Relaxed structures: YOI on BiITe

In the stack, the two sheets are strained by up to about 3% to share a cell.

The stack (Bi11I35O24Te11Y24), relaxed in r2SCAN+rVV10:
105
Lattice="11.6417 0 0 0.4074 15.6858 0 0 0 27.6019" pbc="T T F"
I 2.49 0.442 7.006
I 9.936 1.876 7.01
I 5.744 3.302 7.008
I 1.541 4.726 7.008
I 8.983 6.16 7.011
I 4.788 7.582 7.012
I 0.588 9.009 7.013
I 8.032 10.441 7.014
I 3.84 11.854 7.013
I 11.285 13.285 7.013
I 7.096 14.713 7.011
Bi 7.446 1.425 9.082
Bi 3.254 2.848 9.061
Bi 10.689 4.28 9.068
Bi 6.5 5.705 9.081
Bi 2.302 7.133 9.07
Bi 9.741 8.561 9.082
Bi 5.552 9.983 9.09
Bi 1.353 11.41 9.082
Bi 8.798 12.835 9.091
Bi 4.609 14.256 9.079
Bi 0.408 15.684 9.074
Te 4.964 0.965 10.779
Te 0.77 2.408 10.755
Te 8.207 3.831 10.783
Te 4.004 5.239 10.764
Te 11.446 6.689 10.765
Te 7.253 8.102 10.795
Te 3.055 9.525 10.781
Te 10.506 10.962 10.792
Te 6.314 12.378 10.8
Te 2.128 13.809 10.779
Te 9.571 15.242 10.79
I 0.348 2.123 14.635
I 8.116 2.118 14.593
I 4.228 2.151 14.603
I 0.478 6.036 14.621
I 4.352 6.073 14.623
I 8.231 6.05 14.585
I 0.574 9.965 14.586
I 4.46 9.982 14.602
I 8.33 9.975 14.587
I 0.65 13.895 14.601
I 4.541 13.904 14.582
I 8.418 13.886 14.595
Y 2.25 0.169 16.512
Y 6.131 0.169 16.508
Y 10.01 0.169 16.513
Y 2.352 4.091 16.518
Y 6.233 4.092 16.511
Y 10.113 4.091 16.514
Y 2.455 8.014 16.513
Y 6.335 8.014 16.51
Y 10.215 8.014 16.509
Y 2.557 11.935 16.508
Y 6.437 11.935 16.507
Y 10.316 11.935 16.508
O 0.31 0.167 17.616
O 4.191 0.17 17.61
O 8.07 0.169 17.613
O 2.302 2.129 17.604
O 6.182 2.13 17.598
O 10.06 2.13 17.604
O 0.411 4.091 17.619
O 4.294 4.092 17.615
O 8.172 4.091 17.611
O 2.404 6.053 17.606
O 6.286 6.053 17.6
O 10.163 6.053 17.599
O 0.513 8.014 17.612
O 4.396 8.015 17.616
O 8.276 8.014 17.61
O 2.505 9.975 17.599
O 6.387 9.974 17.6
O 10.266 9.974 17.597
O 0.616 11.934 17.609
O 4.496 11.936 17.611
O 8.377 11.934 17.612
O 2.607 13.894 17.598
O 6.487 13.895 17.599
O 10.366 13.893 17.601
Y 0.36 2.13 18.706
Y 4.242 2.13 18.705
Y 8.121 2.13 18.705
Y 0.462 6.053 18.705
Y 4.345 6.053 18.706
Y 8.224 6.053 18.705
Y 0.564 9.974 18.704
Y 4.446 9.975 18.704
Y 8.326 9.974 18.704
Y 0.666 13.894 18.704
Y 4.547 13.895 18.704
Y 8.427 13.894 18.704
I 2.251 0.169 20.611
I 6.131 0.17 20.611
I 10.011 0.17 20.612
I 2.352 4.091 20.612
I 6.233 4.091 20.611
I 10.113 4.092 20.612
I 2.454 8.014 20.612
I 6.335 8.013 20.612
I 10.215 8.013 20.611
I 2.556 11.934 20.611
I 6.436 11.935 20.611
I 10.317 11.934 20.611
